Relaxed structures: Cmcm CaAg(010) on Im-3m W(111)

2 cells of CaAg(010) on 2 of W(111), with [001] along [10-1]; the film is strained by −2.8% and −4.9% in the plane and +4.0% along its normal. The learned potential PET-MAD placed the film on the substrate, for up to three pairs of terminations. DFT then relaxed up to 6 Å on each side of the interface, with the rest of the substrate held and the rest of the film rigid, and the same atoms of each slab alone.

The strained slab of Cmcm CaAg(010) alone (12 Ag and 12 Ca atoms), relaxed in r2SCAN+rVV10:
24
Lattice="4.4673 0 0 0 7.7376 0 0 0 28" pbc="T T F"
Ca 2.254 1.812 6.509
Ca 2.254 5.68 6.509
Ag 0.02 3.747 7.365
Ag 0.02 7.616 7.365
Ag 2.254 3.749 9.055
Ag 2.254 7.618 9.055
Ca 0.019 1.813 9.872
Ca 0.019 5.682 9.872
Ca 2.253 3.747 12.311
Ca 2.253 7.616 12.311
Ag 0.02 1.814 13.138
Ag 0.02 5.683 13.138
Ag 2.253 1.812 14.863
Ag 2.253 5.681 14.863
Ca 0.019 3.745 15.689
Ca 0.019 7.614 15.689
Ca 2.253 1.81 18.128
Ca 2.253 5.678 18.128
Ag 0.021 3.746 18.946
Ag 0.021 7.615 18.946
Ag 2.257 3.742 20.635
Ag 2.257 7.611 20.635
Ca 0.024 1.807 21.491
Ca 0.024 5.675 21.491
